Relaxed surfaces of Gd3YO6 (R-3)

Miller indices refer to the conventional cell with roughly a = 9.8 Å, c = 11.5 Å. A slab's termination, or an adsorbate's site, needn't be the most stable one. Unless it was free, the lattice is the bulk crystal's, which may come from another functional.

A (21-34) slab (30 Gd, 60 O and 10 Y atoms), relaxed in r2SCAN:
100
Lattice="6.7808 0 0 0.3895 21.6232 0 0 0 25.0209" pbc="T T F"
O 4.569 17.118 7.768
Gd 4.877 9.588 7.908
O 6.603 11.179 8.023
O 6.085 19.618 7.983
Gd 0.567 13.244 8.087
O 1.207 5.843 8.163
O 2.896 8.862 8.26
Y 6.661 17.584 8.265
Gd 3.891 19.358 8.279
O 6.447 2.265 8.424
Y 3.213 6.581 8.414
O 2.695 13.555 8.351
O 4.082 21.533 8.399
O 3.609 4.445 8.534
O 5.325 7.61 8.511
O 0.577 15.453 8.564
Gd 2.964 15.886 8.58
Gd 5.961 0.145 8.758
Gd 1.372 3.693 8.809
O 2.039 17.987 8.798
Gd 4.806 3.233 9.825
Gd 0.129 6.806 9.847
O 4.461 10.638 9.833
O 6.075 13.228 9.922
Gd 3.718 12.793 10.202
O 1.216 21.078 10.22
O 6.706 4.511 10.293
Y 6.606 11.027 10.311
Y 2.934 0.3 10.425
O 2.549 2.471 10.369
O 2.509 6.983 10.433
O 3.936 15.219 10.402
O 6.446 17.588 10.444
Gd 2.7 9.293 10.51
O 3.784 19.583 10.521
O 5.1 0.944 10.702
O 0.425 8.978 10.772
O 1.912 11.591 10.828
Gd 6.273 15.319 10.767
Gd 1.555 18.915 10.944
O 4.275 4.19 11.934
O 5.779 6.72 12.001
Gd 4.962 18.44 12.05
Gd 6.7 0.455 12.214
O 1.062 14.701 12.253
Gd 3.484 6.33 12.352
O 3.743 8.75 12.432
Y 6.391 4.626 12.51
O 6.319 11.197 12.52
O 3.647 13.212 12.535
Y 3.196 15.438 12.511
O 2.744 17.663 12.485
O 6.852 19.678 12.501
O 2.258 0.503 12.588
Gd 2.517 2.923 12.669
Gd 6.081 8.798 12.807
O 5.329 16.175 12.768
O 0.222 2.532 13.019
Gd 1.429 12.435 12.971
O 1.725 5.063 13.086
Gd 4.835 11.96 14.077
O 5.576 0.274 14.249
O 4.478 19.285 14.192
O 0.901 8.308 14.318
Gd 6.899 15.557 14.254
O 2.607 11.293 14.5
Gd 3.691 21.583 14.51
O 3.492 2.27 14.587
Y 3.067 8.953 14.595
O 6.725 13.288 14.576
O 2.455 15.657 14.619
O 6.076 4.742 14.727
O 3.452 6.781 14.652
Y 6.565 19.848 14.71
O 5.175 9.797 14.8
Gd 2.673 18.083 14.819
O 7.096 17.647 15.099
Gd 5.872 2.446 15.174
Gd 1.195 6.02 15.195
O 1.929 20.238 15.187
Gd 4.629 5.559 16.211
O 4.352 12.888 16.222
Gd 6.821 9.107 16.263
Gd 3.427 14.99 16.441
O 0.676 1.643 16.51
O 2.392 4.808 16.487
O 5.814 15.423 16.456
Y 2.787 2.671 16.607
O 6.335 6.987 16.596
O 2.309 9.343 16.621
Gd 2.5 11.517 16.742
O 3.696 17.321 16.669
O 3.105 0.391 16.76
Y 6.51 13.291 16.755
O 4.794 3.41 16.857
Gd 5.824 17.632 16.934
O 0.306 11.258 17.037
O 6.568 19.697 16.997
Gd 1.513 21.288 17.112
O 1.822 13.757 17.252

A (21-31) slab (24 Gd, 48 O and 8 Y atoms), relaxed in r2SCAN with the first 32 atoms held:
80
Lattice="6.7808 0 0 -0.5843 14.9757 0 0 0 27.7923" pbc="T T F"
Gd 3.273 11.441 11.778
Gd 1.024 14.294 11.788
Y 3.001 7.352 11.939
Gd 4.977 0.409 12.09
Gd 2.729 3.263 12.1
Gd 6.071 5.647 12.323
O 0.43 3.608 12.432
O 3.71 5.258 12.473
O 0.872 7.202 12.726
O 2.767 0.969 12.797
O 1.538 12.334 12.974
O 5.905 14.01 13.121
Y 6.196 11.817 13.472
O -0.293 9.624 13.823
O 4.074 11.301 13.97
O 3.429 7.69 14.147
O 5.324 1.457 14.218
O 2.486 3.401 14.471
O 5.767 5.051 14.512
Gd 0.125 3.012 14.621
Gd 3.468 5.396 14.844
Gd 1.219 8.25 14.854
Y 3.196 1.307 15.005
Gd 4.588 9.34 15.156
Gd 2.339 12.194 15.166
Gd 5.682 14.578 15.389
O 0.04 12.539 15.498
O 3.321 14.189 15.54
O 1.067 1.157 15.792
O 2.378 9.9 15.864
O 1.732 6.289 16.041
O 6.1 7.966 16.188
O 0.073 6.577 7.829
O 3.683 4.719 8.181
O 2.597 0.488 8.341
O 4.99 13.539 8.269
O 5.908 2.012 8.428
Gd 0.31 0.153 8.577
Gd 3.707 2.489 8.723
Gd 1.604 5.45 8.806
Gd 5.062 6.319 8.934
Y 2.897 13.519 8.925
Gd 2.238 9.354 9.149
O 0.18 9.788 9.329
O 3.439 11.244 9.318
Gd 5.838 11.707 9.34
O 2.74 7.211 9.596
O 0.738 13.177 9.652
O 1.933 3.346 9.905
O 6.398 5.077 10.112
Y 6.602 2.885 10.374
O 0.105 0.652 10.752
O 4.462 2.356 10.88
O 3.263 13.7 11.05
O 5.145 7.512 11.15
O 2.226 9.447 11.342
O 5.525 11.125 11.437
Gd -0.139 9.046 11.594
Y 6.405 5.748 16.599
O 6.64 3.572 16.835
O 4.274 5.334 16.986
O 3.616 1.651 17.182
O 4.869 10.424 17.214
O 2.062 12.246 17.488
Gd -0.273 11.964 17.602
O 5.476 13.973 17.599
Gd 1.387 2.252 17.973
Y 2.687 10.138 18.022
Gd 4.685 3.249 18.13
Gd 2.959 14.281 18.077
Gd 2.516 6.166 18.232
Gd 5.877 8.501 18.362
O 0.305 6.636 18.517
O 3.599 8.161 18.591
O 0.589 10.082 18.643
O 2.646 3.969 18.781
O 1.686 0.197 18.895
O 6.192 2.011 19.182
Y 5.837 14.947 19.604
O 4 14 19.899

A (11-23) slab (24 Gd, 48 O and 8 Y atoms), relaxed in r2SCAN with the first 30 atoms held:
80
Lattice="6.7808 0 0 0.1948 15.3342 0 0 0 27.1171" pbc="T T F"
O 6.295 3.563 11.51
O 5.961 14.44 11.56
O 3.71 1.148 11.731
Gd 1.414 4.901 11.77
O 4.464 11.92 11.81
Gd 3.662 14.114 11.911
Gd 6.071 1.305 12.117
Y 6.586 12.427 12.318
Gd 0.125 8.214 12.518
Gd 2.729 10.739 12.724
O 1.927 12.934 12.826
Gd 4.782 4.619 12.866
O 2.486 8.371 12.905
O 6.682 5.957 13.126
O 0.43 10.414 13.075
O 2.573 3.921 13.438
O 0.872 0.93 13.679
Y 3.001 1.719 13.815
O 5.129 2.509 13.951
O 3.624 14.852 14.193
O 6.295 12.816 14.504
O 5.767 8.36 14.555
O 3.71 10.402 14.726
O 4.269 5.84 14.805
Gd 1.414 14.154 14.765
Gd 3.468 8.034 14.906
Gd 6.071 10.559 15.112
Y 6.391 6.346 15.313
Gd 6.711 2.133 15.513
Gd 2.534 4.659 15.719
O 1.234 13.198 7.854
Y 3.315 13.7 8.108
O 3.692 11.682 8.405
O 6.591 9.587 8.585
O 4.86 15.108 8.63
O 5.974 5.248 8.805
Gd 1.436 11.065 8.818
O 3.936 7.203 8.864
O 4.46 2.847 8.963
Gd 3.749 4.966 9.074
Gd 6.162 7.461 9.17
Y 6.566 3.221 9.333
Gd 6.856 14.399 9.4
Gd 2.95 1.444 9.73
O 1.928 3.72 9.793
Gd 4.945 10.662 9.853
O 0.473 1.21 10.035
O 2.536 14.465 10.011
O 6.778 12.056 10.136
O 2.679 10.023 10.494
O 1.032 7.01 10.737
Y 3.126 7.847 10.775
O 5.289 8.562 11.011
O 3.609 5.59 11.267
O 2.25 2.253 15.879
O 1.716 6.795 15.914
Gd 4.82 13.855 15.86
O 0.133 4.303 16.146
O 6.693 15.249 16.171
O 2.596 13.247 16.446
O 0.89 10.211 16.673
Y 3.024 10.986 16.777
O 5.156 11.785 16.944
O 3.463 8.826 17.091
O 3.608 4.117 17.61
O 5.649 2.224 17.746
O 5.998 6.628 17.674
Gd 3.249 1.794 17.754
Gd 1.262 8.066 17.918
O 4.373 15.035 17.896
Gd 5.673 4.41 17.969
Y 6.343 0.171 18.325
Gd 6.843 11.33 18.468
Gd 2.543 13.76 18.638
Gd 4.582 8.027 18.737
O 1.654 0.709 18.754
O 2.327 11.577 18.778
O 0.347 13.546 18.942
O 6.386 9.267 19.109
O 2.641 7.377 19.343

A (14-50) slab (36 Gd, 72 O and 12 Y atoms), relaxed in r2SCAN:
120
Lattice="11.4023 0 0 3.8008 14.857 0 0 0 27.5963" pbc="T T F"
O 1.278 1.871 7.746
Y 11.535 3.035 9.014
Gd 2.397 0.751 9.108
Gd 8.849 11.473 9.102
O 4.495 1.483 9.22
O 9.908 1.48 9.176
O 10.723 7.116 9.185
O 4.389 8.027 9.247
Gd 13.971 14.141 9.196
Y 5.714 3.232 9.39
O 1.371 4.87 9.413
O 6.732 5.251 9.358
Gd 12.951 6.993 9.442
O 8.332 9.29 9.359
O 6.814 11.724 9.416
Gd 8.955 5.74 9.512
O 13.088 12.045 9.552
O 9.767 13.449 9.62
Gd 5.999 9.51 9.655
O 4.599 14.009 9.651
O 9.871 4.038 10.522
O 1.41 2.214 10.584
Gd 5.134 6.434 10.666
O 6.842 2.15 10.81
Gd 10.02 8.677 10.772
Gd 13.823 10.419 10.946
O 10.032 10.954 10.918
Y 11.417 12.724 10.893
Gd 5.241 0.255 11.032
O 4.613 4.078 10.989
O 12.392 8.565 11.019
O 4.591 10.76 10.994
Y 5.723 12.717 11.057
O 12.87 14.455 11.12
Gd 9.06 1.904 11.175
O 2.935 6.429 11.194
O 6.866 14.68 11.295
Gd 2.35 4.223 11.363
O 8.98 6.647 11.417
O 6.145 8.369 11.511
O 12.876 11.795 12.442
O 10.036 13.46 12.504
Gd 1.411 0.972 12.553
Gd 6.226 3.481 12.72
Gd 9.989 5.011 12.756
O 12.17 5.451 12.754
O 6.114 5.762 12.809
O 6.794 11.583 12.754
O 10.61 1.256 12.924
Y 13.292 7.438 12.888
O 9.114 9.105 12.945
O 4.588 13.574 12.881
Y 7.574 7.475 12.952
Gd 9.037 11.407 13.048
O 5.305 1.347 13.134
O 8.443 3.27 13.065
O 2.969 9.421 13.051
Gd 5.191 9.869 13.122
Gd 13.775 13.82 13.186
O 2.292 3.03 13.305
O 9.11 6.522 14.291
Gd 12.83 10.588 14.41
O 8.433 0.13 14.546
O 2.958 6.281 14.531
O 6.097 8.204 14.463
Gd 6.166 13.002 14.548
Gd 10.011 14.539 14.474
Y 3.828 2.076 14.644
O 2.288 0.446 14.652
Y 9.511 2.113 14.708
O 12.193 8.295 14.672
O 10.615 10.834 14.716
O 5.287 3.789 14.788
O 10.634 4.1 14.843
Gd 1.412 4.54 14.839
O 8.409 12.825 14.843
Gd 5.175 6.071 14.876
Gd 9.991 8.58 15.043
O 5.167 10.948 15.093
O 13.729 12.613 15.155
O 5.256 1.183 16.086
O 2.422 2.905 16.18
Gd 9.052 5.328 16.233
O 8.337 9.728 16.302
O 8.467 3.122 16.402
Gd 2.342 7.647 16.421
O 13.735 9.953 16.476
Y 9.48 11.691 16.54
O 10.412 0.986 16.578
O 6.789 5.474 16.608
Gd 6.161 9.296 16.564
O 10.612 13.649 16.603
Gd 12.782 13.989 16.65
Y 3.785 11.684 16.703
O 5.171 13.455 16.679
Gd 1.382 0.875 16.825
O 4.56 7.402 16.786
Gd 6.267 3.118 16.93
O 9.991 7.337 17.013
O 1.531 5.513 17.075
Gd 5.403 0.041 17.941
O 10.603 10.399 17.946
O 5.435 10.96 17.977
O 13.517 12.363 18.045
Gd 2.447 3.812 18.085
O 3.07 0.261 18.238
Gd 9.852 2.559 18.154
O 4.669 4.3 18.239
O 10.031 4.681 18.184
Y 5.687 6.32 18.207
O 8.388 12.685 18.181
O 7.012 1.525 18.35
O 0.678 2.436 18.412
O 6.906 8.068 18.377
O 12.896 8.071 18.42
Gd 12.634 10.267 18.4
Gd 9.005 8.8 18.488
Gd 6.354 12.935 18.494
Y 11.269 6.516 18.583
O 10.124 7.68 19.85

A (12-32) slab (24 Gd, 48 O and 8 Y atoms), relaxed in r2SCAN:
80
Lattice="9.4507 0 0 -0.2795 11.8533 0 0 0 26.1153" pbc="T T F"
Gd 0.654 6.617 7.957
O 0.215 4.589 8.196
O 5.614 7.548 8.203
Gd 7.613 0.358 8.288
O 8.621 10.362 8.285
O 5.761 1.486 8.458
O 2.383 0.898 8.633
Y 4 11.742 8.932
Gd 1.481 2.874 8.994
Y 4.507 5.934 9
O 2.42 6.867 8.95
Gd 7.1 8.768 9.024
O 6.165 4.565 9.285
O 6.038 10.746 9.336
O 2.732 10.03 9.369
O 9.098 1.3 9.499
O 8.718 7.066 9.488
O 3.325 3.946 9.597
Gd 0.833 11.142 9.684
Gd 8.112 4.792 10.105
Gd 5.25 2.792 10.318
Gd 2.704 8.336 10.789
O 0.678 3.646 10.947
O 4.636 0.536 10.968
O 4.176 6.421 11.113
O 6.944 8.736 11.272
O 0.73 9.494 11.286
O 7.228 3.118 11.498
Y 9.041 1.794 11.717
Gd 2.498 4.815 11.669
Y 8.923 7.739 11.713
Gd 5.859 10.747 11.658
O 1.395 0.457 11.827
O 7.598 5.956 12.038
O 1.422 6.775 12.114
O 4.252 9.135 12.239
O 3.972 3.086 12.297
O 7.734 11.753 12.425
Gd 5.679 7.241 12.538
Gd 3.362 0.873 12.835
Gd 0.245 10.625 13.281
Gd 7.379 4.258 13.578
O 5.045 11.6 13.69
O 9.086 8.413 13.818
O 8.806 2.364 13.876
O 2.186 4.724 14.001
O 5.46 5.543 14.076
O 2.213 11.042 14.288
Y 4.136 3.76 14.403
Gd 1.109 6.684 14.447
Y 4.017 9.706 14.399
Gd 7.199 0.753 14.458
O 5.83 8.381 14.617
O 2.878 2.005 14.828
O 6.114 2.763 14.843
O 8.883 5.079 15.002
O 8.422 10.963 15.147
O 2.93 7.854 15.168
Gd 0.904 3.164 15.326
Gd 7.808 8.707 15.798
Gd 4.946 6.707 16.011
Gd 2.774 0.358 16.432
O 0.283 7.554 16.518
O 4.34 4.433 16.627
O 3.961 10.2 16.616
O 0.875 1.469 16.747
O 7.021 0.754 16.78
O 6.893 6.934 16.829
Gd 5.958 2.732 17.093
Y 8.552 5.565 17.116
Gd 2.127 8.625 17.122
O 1.188 4.633 17.162
Y 8.779 11.611 17.184
O 1.225 10.601 17.482
O 7.298 10.013 17.657
O 4.437 1.137 17.831
Gd 5.445 11.141 17.828
O 7.445 3.951 17.912
O 3.392 6.91 17.919
Gd 2.953 4.881 18.158

A (0001) slab (36 Gd, 72 O and 12 Y atoms), relaxed in r2SCAN:
120
Lattice="9.7262 0 0 0 16.8463 0 0 0 26.7823" pbc="T T F"
Y 0.01 0.012 7.629
O 3.629 12.466 8.641
O 6.883 13.805 8.647
O 4.086 15.929 8.643
O 8.033 0.234 8.743
O 8.466 3.968 8.68
O 2 5.305 8.678
O 8.958 7.489 8.706
O 1.052 1.341 8.78
O 0.648 15.284 8.765
O 5.964 9.903 9.149
Gd 5.695 0.456 9.233
O 5.568 6.712 9.18
O 3.005 8.656 9.212
Gd 1.648 13.095 9.244
Gd 2.427 3.304 9.277
Gd 6.45 4.748 9.339
Gd 7.241 11.637 9.304
Gd 0.824 8.863 9.396
Y 4.872 14.013 9.517
Y 9.708 5.634 9.551
Gd 3.461 6.602 9.946
Gd 7.132 8.144 9.926
Gd 3.961 10.525 9.923
Gd 8.78 2.252 10.017
Gd 8.253 14.902 9.999
Gd 2.411 16.534 10.015
O 3.786 1.456 10.058
O 6.538 2.421 10.094
O 4.26 4.322 10.069
O 8.631 9.987 10.096
O 1.651 11.033 10.052
O 9.17 12.895 10.068
O 0.815 3.638 10.709
O 2.788 14.322 10.686
O 6.124 15.747 10.686
O 7.747 5.748 10.786
O 1.145 7.174 10.799
O 5.706 12.288 10.763
Y 4.863 2.778 11.54
Y 9.724 11.272 11.519
O 8.567 15.26 12.247
O 1.957 16.656 12.244
O 8.902 1.788 12.268
O 3.689 6.824 12.275
O 6.828 8.188 12.264
O 4.089 10.245 12.251
O 3.168 3 12.944
Gd 0.913 3.344 12.936
O 5.922 4.131 12.943
O 0.649 9.645 12.884
Gd 5.744 11.771 12.937
Gd 2.445 14.372 12.929
Gd 6.381 15.965 12.926
O 5.499 1.219 13.003
Gd 7.32 5.995 12.951
Gd 1.516 7.507 12.962
O 8.034 11.515 12.954
O 1.045 12.604 12.963
Y 0 0 13.391
Y 4.863 8.423 13.391
O 8.681 4.242 13.82
Gd 3.982 5.076 13.845
O 1.692 5.331 13.828
Gd 8.21 9.339 13.821
Gd 2.407 10.851 13.832
O 3.804 12.716 13.84
Gd 8.813 13.502 13.846
O 6.559 13.846 13.839
O 4.227 15.627 13.779
Gd 3.346 0.881 13.856
Gd 7.281 2.474 13.853
O 9.077 7.201 13.899
O 7.77 0.189 14.538
O 1.16 1.586 14.535
O 5.637 6.601 14.531
O 2.898 8.658 14.519
O 6.037 10.022 14.507
O 0.825 15.058 14.514
Y 4.863 14.068 15.243
Y 0.003 5.574 15.264
O 4.02 4.559 16.02
O 8.582 9.673 15.984
O 1.98 11.098 15.997
O 3.603 1.1 16.096
O 6.939 2.524 16.096
O 8.912 13.208 16.073
O 0.557 3.951 16.715
O 8.076 5.813 16.73
O 1.095 6.859 16.686
O 5.466 12.525 16.713
O 3.188 14.425 16.689
O 5.941 15.39 16.725
Gd 7.316 0.312 16.767
Gd 1.474 1.944 16.784
Gd 6.266 10.244 16.836
Gd 0.947 14.594 16.765
Gd 5.765 6.321 16.859
Gd 2.595 8.702 16.856
Y 0.019 11.212 17.231
Y 4.854 2.833 17.265
Gd 8.902 7.983 17.386
Gd 3.277 12.098 17.445
Gd 8.079 3.751 17.539
Gd 2.486 5.21 17.479
Gd 7.3 13.542 17.505
Gd 4.032 16.391 17.549
O 3.762 6.943 17.635
O 6.721 8.191 17.569
O 4.159 10.134 17.604
O 9.079 1.562 18.017
O 8.675 15.505 18.003
O 1.694 16.612 18.04
O 5.641 0.917 18.14
O 2.844 3.041 18.135
O 6.098 4.38 18.141
O 0.769 9.356 18.077
O 7.727 11.541 18.104
O 1.26 12.878 18.103
Y 9.718 16.834 19.153
